Relaxed structures from a DFT study of Ag at the coincidence interface of Cu(111) with Ta-terminated rock-salt TaN(111)

They can include metastable forms and reference structures, such as a clean host or a free molecule. Learned potentials proposed many of the starting structures, and made any amorphous part.

A periodic cell (AgCu90N27Ta36), relaxed in r2SCAN with the first 31 atoms held:
154
Lattice="8.849 2.1896 0 -6.3207 6.5687 0 -0.1344 -0.0832 24.7872" pbc="T T T"
N 7.215 2.768 20.003
N 2.068 4.055 20.027
N 5.17 4.877 20.002
N -0.067 6.263 20.035
N 3.069 7.155 19.972
N 1.239 1.227 20.11
N 4.241 1.917 20.127
N -2.952 5.534 20.111
N -0.879 3.367 20.163
Ta 1.726 5.855 21.244
Ta 2.958 0.715 21.276
Ta 5.993 1.456 21.348
Ta 3.802 3.659 21.331
Ta 0.859 2.966 21.392
Ta -4.254 4.325 21.374
Ta -1.238 5.134 21.383
Ta -6.3 6.526 21.372
Ta -2.135 2.138 21.494
Cu 2.815 2.217 23.488
Cu 1.881 4.418 23.471
Cu -4.516 6.466 23.514
Cu 0.386 6.465 23.469
Cu 2.893 6.743 23.49
Cu -1.986 6.762 23.5
Cu 0.352 1.827 23.629
Cu 7.64 2.165 23.6
Cu 5.226 2.514 23.591
Cu -0.539 4.129 23.614
Cu -2.955 4.54 23.603
Cu 4.375 4.782 23.573
Cu -2.065 2.259 23.967
Cu 3.161 3.791 0.803
Cu -0.684 5.918 0.814
Cu -5.779 5.998 0.814
Cu 1.846 5.96 0.793
Cu 1.874 1.552 0.885
Cu 4.342 1.591 0.875
Cu 0.669 3.701 0.902
Cu -3.182 5.998 0.886
Cu 4.398 6.066 0.875
Cu 0.482 8.119 0.888
Cu -0.678 1.536 1.033
Cu -1.903 3.814 1.036
Cu 5.597 3.798 1.013
Cu 0.582 5.23 2.9
Cu 3.106 5.237 2.886
Cu -4.48 5.258 2.943
Cu -0.704 7.404 2.949
Cu 1.84 7.421 2.891
Cu 0.611 0.844 2.985
Cu 3.117 0.855 2.987
Cu -0.656 3.045 3.009
Cu 1.875 3.032 2.955
Cu 4.352 3.034 2.978
Cu 6.887 3.024 2.998
Cu -1.948 5.262 2.999
Cu 5.623 5.256 3
Cu -1.952 2.312 5.022
Cu 0.595 2.305 5.039
Cu 5.617 2.302 5.021
Cu 8.171 2.296 5
Cu -3.224 4.517 5.041
Cu -0.677 4.513 5.028
Cu 1.842 4.497 4.979
Cu 4.346 4.508 5.009
Cu 0.577 6.681 4.977
Cu 3.099 6.69 4.972
Cu 3.109 2.307 5.065
Cu -4.463 6.692 5.056
Cu -1.948 6.694 5.078
Cu -0.685 1.55 7.048
Cu 5.594 3.775 7.034
Cu 1.835 5.932 7.035
Cu 0.557 8.129 7.023
Cu 1.849 1.581 7.145
Cu -1.948 3.785 7.056
Cu 0.592 3.773 7.07
Cu 3.08 3.769 7.102
Cu -5.721 5.95 7.065
Cu -0.668 5.969 7.12
Cu 4.33 5.974 7.068
Cu 4.365 1.576 7.154
Cu -3.212 5.958 7.162
Cu -0.66 3.001 9.034
Cu 6.81 3.021 9.016
Cu 5.605 5.263 9.025
Cu 0.592 0.812 9.16
Cu 4.292 3.076 9.175
Cu -1.871 5.238 9.184
Cu 0.577 5.163 9.205
Cu 3.106 5.186 9.197
Ag 1.827 7.382 9.229
Cu 3.093 0.844 9.263
Cu 1.789 3.021 9.252
Cu -4.406 5.183 9.265
Cu -0.743 7.45 9.257
Cu -1.993 2.287 10.858
Cu 0.414 1.937 11.297
Cu 5.322 2.571 11.305
Cu -0.44 4.194 11.263
Cu -2.852 4.553 11.286
Cu 4.461 4.864 11.288
Cu 7.692 2.229 11.36
Cu 2.903 2.309 11.363
Cu 1.982 4.517 11.39
Cu 0.456 6.512 11.438
Cu -4.417 6.554 11.356
Cu -1.911 6.805 11.369
Cu 3.007 6.82 11.481
Ta -1.949 2.36 13.324
Ta 0.212 0.164 13.498
Ta 1.013 3.071 13.532
Ta 3.895 3.706 13.526
Ta -4.089 4.54 13.512
Ta -1.149 5.263 13.521
Ta 3.096 0.877 13.56
Ta 5.985 1.52 13.557
Ta 1.808 5.943 13.706
N 5.684 3.346 14.659
N 1.44 7.804 14.725
N -0.342 1.836 14.758
N -2.397 3.967 14.765
N 3.645 5.47 14.776
N -4.485 6.199 14.823
N 2.621 2.494 14.946
N 0.388 4.623 14.912
N -1.626 6.885 14.948
Ta 2.236 4.327 15.983
Ta 0.209 6.477 16.002
Ta 7.242 2.804 16.147
Ta 3.049 7.157 16.14
Ta 1.237 1.201 16.19
Ta 4.47 2.166 16.161
Ta -0.878 3.365 16.209
Ta 5.236 4.92 16.152
Ta -2.947 5.561 16.207
N 3.1 0.87 17.189
N 1.02 3.049 17.271
N -1.104 5.268 17.267
N 3.753 3.789 17.437
N 1.736 5.875 17.496
N -0.286 7.965 17.482
N -0.029 -0.032 17.602
N -4.238 4.333 17.584
N -2.106 2.149 17.68
Ta -0.27 1.841 18.715
Ta 2.554 2.36 18.705
Ta 5.397 3.087 18.704
Ta -2.372 4.008 18.707
Ta 0.351 4.539 18.706
Ta -4.469 6.22 18.666
Ta -1.756 6.802 18.709
Ta 3.379 5.321 18.886
Ta 1.251 7.531 18.908

A slab (AgCu91N27Ta36), relaxed in r2SCAN with the first 31 atoms held:
155
Lattice="8.849 2.1896 0 -6.3207 6.5687 0 0 0 35.55" pbc="T T F"
N 3.069 7.155 13.028
N 7.215 2.768 13.059
N 2.068 4.055 13.083
N 5.17 4.877 13.058
N -0.067 6.263 13.091
N 1.239 1.227 13.166
N 4.241 1.917 13.184
N -0.879 3.367 13.219
N -2.952 5.534 13.167
Ta 1.726 5.855 14.301
Ta -3.363 7.284 14.332
Ta 0.859 2.966 14.448
Ta 3.802 3.659 14.387
Ta -1.238 5.134 14.439
Ta 4.595 6.515 14.43
Ta -0.328 8.025 14.405
Ta 2.549 8.716 14.428
Ta 6.714 4.328 14.551
Cu 2.815 2.217 16.544
Cu 1.881 4.418 16.527
Cu 0.386 6.465 16.525
Cu 2.893 6.743 16.546
Cu 5.226 2.514 16.648
Cu 4.375 4.782 16.629
Cu -4.516 6.466 16.57
Cu -1.986 6.762 16.557
Cu 0.352 1.827 16.685
Cu 7.64 2.165 16.657
Cu -0.539 4.129 16.67
Cu -2.955 4.54 16.66
Cu -2.065 2.259 17.023
Ag 1.331 7.519 4.499
Ta 0.22 0.168 6.482
Ta -1.936 2.362 6.466
Ta -4.033 4.53 6.489
Ta 3.118 0.875 6.596
Ta 5.982 1.565 6.625
Ta 1.015 3.043 6.612
Ta 3.922 3.756 6.643
Ta -1.115 5.238 6.592
Ta 1.847 5.936 6.733
N 1.472 7.827 7.75
N -0.31 1.816 7.831
N 5.693 3.342 7.754
N -2.393 3.987 7.832
N 3.67 5.55 7.83
N -4.487 6.196 7.831
N 2.618 2.451 7.985
N 0.415 4.592 7.961
N -1.62 6.878 7.981
Ta 2.278 4.295 9.013
Ta 0.233 6.464 8.999
Ta 1.236 1.177 9.238
Ta 4.457 2.153 9.227
Ta 7.266 2.8 9.208
Ta 5.228 4.92 9.222
Ta 3.055 7.178 9.19
Ta -0.872 3.362 9.281
Ta -2.952 5.567 9.252
N 3.097 0.864 10.245
N 1.031 3.048 10.309
N -1.093 5.272 10.301
N 3.752 3.784 10.5
N 1.746 5.864 10.52
N -0.272 7.947 10.495
N 4.616 6.525 10.64
N 6.738 4.34 10.741
N 2.504 8.731 10.681
Ta 5.409 3.07 11.747
Ta -4.462 6.22 11.723
Ta -0.27 1.847 11.771
Ta 2.549 2.359 11.76
Ta -2.364 4.009 11.762
Ta 0.357 4.544 11.756
Ta -1.741 6.804 11.755
Ta 3.38 5.324 11.938
Ta 1.243 7.53 11.937
Cu 1.715 5.868 18.647
Cu 1.739 1.463 18.728
Cu 4.212 1.5 18.72
Cu 3.029 3.7 18.651
Cu -0.816 5.828 18.661
Cu -3.317 5.906 18.73
Cu 4.266 5.968 18.727
Cu 0.356 8.027 18.737
Cu 2.939 8.093 18.666
Cu 0.533 3.613 18.751
Cu -0.812 1.445 18.878
Cu -2.036 3.722 18.882
Cu 5.469 3.704 18.861
Cu 2.978 5.136 20.748
Cu 0.474 0.747 20.833
Cu 2.981 0.758 20.819
Cu 1.738 2.939 20.801
Cu 4.224 2.936 20.826
Cu 0.452 5.136 20.76
Cu -4.61 5.155 20.792
Cu -2.077 5.164 20.84
Cu -0.829 7.311 20.796
Cu 1.714 7.323 20.754
Cu -0.793 2.947 20.861
Cu 6.761 2.928 20.857
Cu 5.496 5.153 20.855
Cu 1.71 4.4 22.845
Cu 0.45 6.588 22.846
Cu 2.975 6.582 22.84
Cu -2.08 2.207 22.899
Cu 0.455 2.204 22.889
Cu 2.972 2.205 22.889
Cu 5.497 2.203 22.886
Cu 8.039 2.197 22.875
Cu -3.347 4.404 22.888
Cu -0.812 4.407 22.882
Cu 4.229 4.396 22.874
Cu -4.603 6.582 22.887
Cu -2.081 6.595 22.893
Cu -0.818 1.471 24.946
Cu -2.083 3.669 24.947
Cu 0.446 3.667 24.935
Cu 2.966 3.668 24.936
Cu 5.495 3.666 24.944
Cu -0.816 5.86 24.937
Cu 1.708 5.856 24.918
Cu 4.234 5.856 24.933
Cu 0.444 8.043 24.933
Cu 2.974 8.038 24.935
Cu 1.708 1.473 24.951
Cu 4.235 1.479 24.953
Cu -3.346 5.856 24.953
Cu 0.442 0.733 27
Cu 2.969 0.737 27.008
Cu -0.822 2.926 26.996
Cu 1.703 2.927 26.998
Cu 4.229 2.929 27.001
Cu 6.76 2.927 26.996
Cu -4.615 5.115 26.999
Cu -2.083 5.119 27.002
Cu 0.443 5.118 26.99
Cu 2.967 5.118 26.99
Cu 5.496 5.119 26.997
Cu -0.821 7.308 26.999
Cu 1.704 7.305 26.99
Cu -2.088 2.195 29.037
Cu 0.44 2.193 29.039
Cu 2.967 2.194 29.044
Cu 5.496 2.196 29.039
Cu 8.024 2.193 29.037
Cu -3.35 4.384 29.04
Cu -0.821 4.384 29.038
Cu 1.704 4.384 29.036
Cu 4.232 4.385 29.039
Cu -4.616 6.572 29.044
Cu -2.086 6.574 29.044
Cu 0.442 6.573 29.036
Cu 2.968 6.572 29.036

A slab (AgCu91N27Ta36), relaxed in r2SCAN with the first 31 atoms held:
155
Lattice="8.849 2.1896 0 -6.3207 6.5687 0 0 0 35.55" pbc="T T F"
N 3.069 7.155 13.028
N 7.215 2.768 13.059
N 2.068 4.055 13.083
N 5.17 4.877 13.058
N -0.067 6.263 13.091
N 1.239 1.227 13.166
N 4.241 1.917 13.184
N -0.879 3.367 13.219
N -2.952 5.534 13.167
Ta 1.726 5.855 14.301
Ta -3.363 7.284 14.332
Ta 0.859 2.966 14.448
Ta 3.802 3.659 14.387
Ta -1.238 5.134 14.439
Ta 4.595 6.515 14.43
Ta -0.328 8.025 14.405
Ta 2.549 8.716 14.428
Ta 6.714 4.328 14.551
Cu 2.815 2.217 16.544
Cu 1.881 4.418 16.527
Cu 0.386 6.465 16.525
Cu 2.893 6.743 16.546
Cu 5.226 2.514 16.648
Cu 4.375 4.782 16.629
Cu -4.516 6.466 16.57
Cu -1.986 6.762 16.557
Cu 0.352 1.827 16.685
Cu 7.64 2.165 16.657
Cu -0.539 4.129 16.67
Cu -2.955 4.54 16.66
Cu -2.065 2.259 17.023
Ag -4.403 6.282 4.399
Ta 0.124 0.12 6.522
Ta -1.971 2.306 6.504
Ta -4.075 4.479 6.526
Ta 3.146 0.903 6.572
Ta 5.999 1.557 6.603
Ta 0.998 3.035 6.582
Ta 3.91 3.732 6.605
Ta -1.127 5.243 6.583
Ta 1.829 5.962 6.763
N -0.331 1.814 7.821
N 5.636 3.298 7.794
N -2.4 3.964 7.825
N -4.489 6.208 7.758
N 0.334 4.524 7.937
N 3.681 5.467 7.876
N 1.407 7.828 7.865
N 2.625 2.477 7.965
N -1.619 6.89 7.966
Ta 2.206 4.321 8.971
Ta 0.21 6.402 8.975
Ta 1.236 1.17 9.19
Ta 7.257 2.848 9.246
Ta 5.259 4.929 9.246
Ta -2.98 5.559 9.195
Ta 3.096 7.181 9.172
Ta 4.44 2.143 9.269
Ta -0.883 3.352 9.284
N 3.074 0.839 10.231
N 1.03 3.03 10.299
N -1.126 5.271 10.298
N 3.735 3.806 10.459
N 1.749 5.882 10.5
N -0.254 7.943 10.471
N 4.625 6.541 10.646
N 2.519 8.728 10.654
N 6.734 4.344 10.791
Ta 2.562 2.373 11.746
Ta 5.392 3.07 11.743
Ta 0.358 4.541 11.746
Ta -4.453 6.233 11.732
Ta -1.735 6.818 11.747
Ta -0.265 1.852 11.772
Ta -2.354 4.016 11.768
Ta 3.382 5.315 11.927
Ta 1.24 7.535 11.938
Cu 1.721 5.879 18.648
Cu 1.743 1.475 18.729
Cu 4.218 1.511 18.72
Cu 3.034 3.71 18.652
Cu -0.81 5.84 18.663
Cu -3.311 5.918 18.728
Cu 4.272 5.98 18.724
Cu 0.362 8.038 18.741
Cu 2.943 8.105 18.664
Cu 0.539 3.626 18.752
Cu -0.806 1.457 18.88
Cu -2.03 3.733 18.88
Cu 5.473 3.714 18.863
Cu 2.987 5.155 20.748
Cu 0.483 0.765 20.834
Cu 2.99 0.776 20.819
Cu 1.747 2.958 20.802
Cu 4.232 2.954 20.828
Cu -4.601 5.173 20.79
Cu -2.068 5.182 20.839
Cu 0.461 5.155 20.76
Cu -0.821 7.33 20.799
Cu 1.723 7.342 20.756
Cu 6.769 2.947 20.859
Cu -0.784 2.966 20.861
Cu 5.505 5.171 20.854
Cu 1.722 4.425 22.846
Cu 0.462 6.613 22.847
Cu 2.987 6.607 22.84
Cu -2.069 2.232 22.9
Cu 0.467 2.229 22.89
Cu 2.983 2.229 22.891
Cu 5.508 2.227 22.888
Cu 8.051 2.222 22.876
Cu -3.335 4.429 22.887
Cu -0.8 4.431 22.881
Cu 4.241 4.421 22.875
Cu -4.591 6.606 22.887
Cu -2.069 6.619 22.893
Cu -0.805 1.501 24.947
Cu -2.069 3.698 24.947
Cu 0.46 3.696 24.935
Cu 2.98 3.697 24.936
Cu 5.51 3.696 24.946
Cu -0.801 5.889 24.938
Cu 1.722 5.885 24.919
Cu 4.248 5.885 24.933
Cu 0.458 8.073 24.935
Cu 2.988 8.067 24.936
Cu 1.722 1.502 24.952
Cu 4.249 1.508 24.954
Cu -3.332 5.885 24.953
Cu 0.457 0.765 27.001
Cu 2.985 0.769 27.009
Cu -0.806 2.959 26.997
Cu 1.719 2.959 26.999
Cu 4.244 2.962 27.002
Cu 6.775 2.96 26.997
Cu -4.6 5.147 27
Cu -2.067 5.151 27.002
Cu 0.459 5.15 26.991
Cu 2.983 5.151 26.991
Cu 5.512 5.151 26.998
Cu -0.806 7.34 27
Cu 1.72 7.337 26.991
Cu -2.072 2.229 29.038
Cu 0.456 2.227 29.04
Cu 2.984 2.228 29.045
Cu 5.513 2.23 29.04
Cu 8.041 2.227 29.038
Cu -3.334 4.419 29.041
Cu -0.805 4.418 29.039
Cu 1.721 4.418 29.037
Cu 4.248 4.42 29.039
Cu -4.6 6.606 29.045
Cu -2.07 6.608 29.045
Cu 0.458 6.607 29.037
Cu 2.985 6.607 29.037

A slab (AgCu91N27Ta36), relaxed in r2SCAN with the first 31 atoms held:
155
Lattice="8.849 2.1896 0 -6.3207 6.5687 0 0 0 35.55" pbc="T T F"
N 3.069 7.155 13.028
N 7.215 2.768 13.059
N 2.068 4.055 13.083
N 5.17 4.877 13.058
N -0.067 6.263 13.091
N 1.239 1.227 13.166
N 4.241 1.917 13.184
N -0.879 3.367 13.219
N -2.952 5.534 13.167
Ta 1.726 5.855 14.301
Ta -3.363 7.284 14.332
Ta 0.859 2.966 14.448
Ta 3.802 3.659 14.387
Ta -1.238 5.134 14.439
Ta 4.595 6.515 14.43
Ta -0.328 8.025 14.405
Ta 2.549 8.716 14.428
Ta 6.714 4.328 14.551
Cu 2.815 2.217 16.544
Cu 1.881 4.418 16.527
Cu 0.386 6.465 16.525
Cu 2.893 6.743 16.546
Cu 5.226 2.514 16.648
Cu 4.375 4.782 16.629
Cu -4.516 6.466 16.57
Cu -1.986 6.762 16.557
Cu 0.352 1.827 16.685
Cu 7.64 2.165 16.657
Cu -0.539 4.129 16.67
Cu -2.955 4.54 16.66
Cu -2.065 2.259 17.023
Ag -0.714 3.514 4.457
Ta 0.152 0.089 6.525
Ta -2.04 2.239 6.523
Ta -4.103 4.509 6.527
Ta 3.098 0.856 6.571
Ta 5.994 1.546 6.598
Ta 1.064 3.019 6.582
Ta 3.899 3.727 6.601
Ta -1.139 5.307 6.584
Ta 1.832 5.963 6.744
N -0.322 1.806 7.786
N 5.604 3.265 7.844
N -2.406 3.972 7.79
N -4.492 6.203 7.812
N 0.333 4.521 7.901
N 3.669 5.461 7.867
N 1.401 7.816 7.859
N 2.642 2.47 7.972
N -1.624 6.907 7.973
Ta 2.188 4.328 8.983
Ta 0.217 6.384 8.985
Ta 1.218 1.187 9.205
Ta 7.279 2.853 9.238
Ta -0.885 3.348 9.244
Ta 5.264 4.951 9.238
Ta -2.961 5.539 9.21
Ta 3.084 7.167 9.182
Ta 4.418 2.124 9.294
N 3.059 0.824 10.238
N 1.021 3.041 10.301
N -1.113 5.259 10.299
N 3.742 3.819 10.452
N 1.745 5.877 10.51
N -0.242 7.949 10.463
N 4.622 6.546 10.647
N 2.524 8.725 10.654
N 6.73 4.342 10.78
Ta 2.567 2.376 11.742
Ta 5.387 3.064 11.738
Ta 0.357 4.54 11.749
Ta -4.45 6.237 11.739
Ta -1.73 6.822 11.742
Ta -0.27 1.849 11.769
Ta -2.358 4.013 11.765
Ta 3.38 5.315 11.929
Ta 1.241 7.533 11.94
Cu 1.714 5.864 18.647
Cu 1.738 1.46 18.727
Cu 4.211 1.497 18.719
Cu 3.028 3.696 18.651
Cu -0.817 5.825 18.661
Cu -3.318 5.902 18.73
Cu 4.264 5.965 18.727
Cu 0.355 8.023 18.736
Cu 2.938 8.089 18.666
Cu 0.531 3.609 18.75
Cu -0.813 1.44 18.877
Cu -2.038 3.719 18.883
Cu 5.468 3.7 18.861
Cu 2.976 5.13 20.748
Cu 0.472 0.741 20.832
Cu 2.98 0.752 20.818
Cu 1.736 2.933 20.801
Cu 4.222 2.93 20.826
Cu -4.612 5.149 20.792
Cu 0.45 5.13 20.759
Cu -2.079 5.158 20.841
Cu -0.831 7.305 20.796
Cu 1.712 7.317 20.754
Cu -0.795 2.941 20.861
Cu 6.759 2.922 20.856
Cu 5.495 5.147 20.855
Cu 1.707 4.393 22.845
Cu 0.448 6.581 22.846
Cu 2.973 6.575 22.84
Cu -2.083 2.2 22.899
Cu 0.453 2.197 22.889
Cu 2.97 2.198 22.889
Cu 5.495 2.196 22.885
Cu 8.037 2.19 22.874
Cu -3.349 4.397 22.887
Cu -0.815 4.399 22.882
Cu 4.227 4.389 22.874
Cu -4.605 6.575 22.887
Cu -2.083 6.588 22.893
Cu -0.821 1.463 24.945
Cu -2.085 3.661 24.946
Cu 0.444 3.659 24.934
Cu 2.964 3.66 24.935
Cu 5.493 3.659 24.944
Cu 1.706 5.848 24.917
Cu 4.232 5.848 24.932
Cu -0.818 5.852 24.937
Cu 0.442 8.036 24.933
Cu 2.972 8.03 24.934
Cu 1.706 1.465 24.951
Cu 4.233 1.471 24.953
Cu -3.348 5.848 24.952
Cu 0.439 0.725 26.999
Cu -0.824 2.918 26.996
Cu 1.701 2.919 26.998
Cu 4.226 2.921 27
Cu 6.757 2.919 26.995
Cu -4.618 5.107 26.999
Cu -2.085 5.111 27.001
Cu 0.441 5.109 26.99
Cu 2.964 5.11 26.99
Cu 5.494 5.111 26.996
Cu -3.354 7.298 27.007
Cu -0.824 7.3 26.998
Cu 1.702 7.297 26.99
Cu -2.091 2.186 29.037
Cu 0.437 2.184 29.039
Cu 2.965 2.186 29.043
Cu 5.494 2.188 29.038
Cu 8.022 2.184 29.037
Cu -3.353 4.376 29.04
Cu -0.824 4.375 29.038
Cu 1.702 4.375 29.035
Cu 4.229 4.377 29.038
Cu -4.619 6.563 29.044
Cu -2.088 6.566 29.043
Cu 0.44 6.564 29.036
Cu 2.966 6.564 29.035

A slab (AgCu90N27Ta36), relaxed in r2SCAN with the first 31 atoms held:
154
Lattice="8.849 2.1896 0 -6.3207 6.5687 0 0 0 35.55" pbc="T T F"
N 3.069 7.155 13.028
N 7.215 2.768 13.059
N 2.068 4.055 13.083
N 5.17 4.877 13.058
N -0.067 6.263 13.091
N 1.239 1.227 13.166
N 4.241 1.917 13.184
N -0.879 3.367 13.219
N -2.952 5.534 13.167
Ta 1.726 5.855 14.301
Ta -3.363 7.284 14.332
Ta 0.859 2.966 14.448
Ta 3.802 3.659 14.387
Ta -1.238 5.134 14.439
Ta 4.595 6.515 14.43
Ta -0.328 8.025 14.405
Ta 2.549 8.716 14.428
Ta 6.714 4.328 14.551
Cu 2.815 2.217 16.544
Cu 1.881 4.418 16.527
Cu 0.386 6.465 16.525
Cu 2.893 6.743 16.546
Cu 5.226 2.514 16.648
Cu 4.375 4.782 16.629
Cu -4.516 6.466 16.57
Cu -1.986 6.762 16.557
Cu 0.352 1.827 16.685
Cu 7.64 2.165 16.657
Cu -0.539 4.129 16.67
Cu -2.955 4.54 16.66
Cu -2.065 2.259 17.023
Ta -1.974 2.307 6.517
Ta 0.162 0.093 6.566
Ta 3.095 0.855 6.597
Ta 5.983 1.532 6.604
Ta 0.988 3.022 6.598
Ta 3.885 3.72 6.606
Ta -4.1 4.518 6.566
Ta -1.144 5.233 6.599
Ta 1.824 5.958 6.772
N -0.332 1.806 7.838
N 5.632 3.294 7.778
N -2.41 3.966 7.846
N 0.337 4.529 7.948
N 3.698 5.439 7.872
N -4.49 6.205 7.861
N 1.378 7.847 7.86
N 2.627 2.466 7.967
N -1.631 6.894 7.968
Ta 2.207 4.315 8.974
Ta 0.202 6.405 8.978
Ta 3.047 7.134 9.137
Ta 1.234 1.208 9.245
Ta 4.442 2.146 9.249
Ta 7.235 2.853 9.248
Ta 5.263 4.905 9.249
Ta -0.885 3.35 9.288
Ta -2.941 5.56 9.256
N 3.082 0.85 10.247
N 1.026 3.057 10.322
N -1.098 5.265 10.321
N 3.733 3.795 10.463
N 1.742 5.875 10.495
N -0.267 7.944 10.477
N 4.603 6.541 10.609
N 2.518 8.707 10.619
N 6.735 4.345 10.801
Ta 5.391 3.071 11.746
Ta -4.461 6.225 11.73
Ta -0.267 1.832 11.767
Ta 2.562 2.366 11.755
Ta -2.374 4.015 11.764
Ta 0.361 4.545 11.763
Ta -1.741 6.815 11.755
Ta 3.385 5.316 11.922
Ta 1.241 7.538 11.934
Cu 1.722 5.878 18.648
Cu 1.743 1.472 18.727
Cu 4.219 1.509 18.721
Cu 0.539 3.624 18.75
Cu 3.035 3.708 18.65
Cu -0.81 5.84 18.663
Cu -3.312 5.916 18.727
Cu 4.273 5.978 18.723
Cu 0.363 8.037 18.744
Cu 2.943 8.102 18.665
Cu -0.807 1.455 18.88
Cu -2.029 3.733 18.878
Cu 5.474 3.712 18.863
Cu 2.988 5.151 20.746
Cu 0.48 0.761 20.833
Cu 2.988 0.772 20.817
Cu 4.234 2.949 20.827
Cu 1.747 2.955 20.798
Cu -4.603 5.167 20.788
Cu -2.071 5.181 20.836
Cu 0.46 5.154 20.759
Cu -0.821 7.327 20.804
Cu 1.722 7.338 20.761
Cu 6.769 2.943 20.864
Cu -0.785 2.965 20.859
Cu 5.509 5.168 20.852
Cu 1.72 4.422 22.839
Cu 2.983 6.597 22.845
Cu -2.065 2.228 22.905
Cu 0.464 2.223 22.883
Cu 2.983 2.223 22.884
Cu 5.508 2.223 22.897
Cu 8.049 2.217 22.885
Cu -3.336 4.424 22.885
Cu -0.809 4.435 22.873
Cu 4.249 4.418 22.867
Cu -4.596 6.591 22.879
Cu -2.074 6.618 22.897
Cu 0.46 6.609 22.856
Cu 1.72 1.462 24.918
Cu -2.075 3.694 24.949
Cu 0.431 3.706 24.902
Cu 3.004 3.706 24.904
Cu -0.811 5.892 24.945
Cu 1.716 5.872 24.933
Cu 4.25 5.881 24.934
Cu 2.981 8.049 24.943
Cu 0.456 8.067 24.949
Cu -0.8 1.494 24.961
Cu 4.242 1.508 24.969
Cu 5.519 3.691 24.953
Cu -3.333 5.873 24.954
Cu 0.429 0.71 27.026
Cu -0.866 2.945 27.02
Cu 6.777 2.947 27.019
Ag 1.716 2.952 27.042
Cu 4.297 2.955 27.028
Cu -4.596 5.144 27.012
Cu -2.069 5.136 27.015
Cu 5.501 5.146 27.011
Cu 0.428 5.188 27.016
Cu 3.002 5.192 27.013
Cu -3.306 7.285 27.032
Cu -0.807 7.338 27.022
Cu 1.711 7.328 27.013
Cu -2.092 2.216 29.07
Cu 5.515 2.217 29.08
Cu 8.032 2.214 29.077
Cu -3.338 4.409 29.055
Cu -0.804 4.4 29.064
Cu 4.235 4.41 29.065
Cu -4.599 6.604 29.071
Cu -2.061 6.587 29.076
Cu 0.455 6.604 29.076
Cu 2.986 6.613 29.068
Cu 0.415 2.196 29.153
Cu 3.017 2.197 29.157
Cu 1.718 4.452 29.152
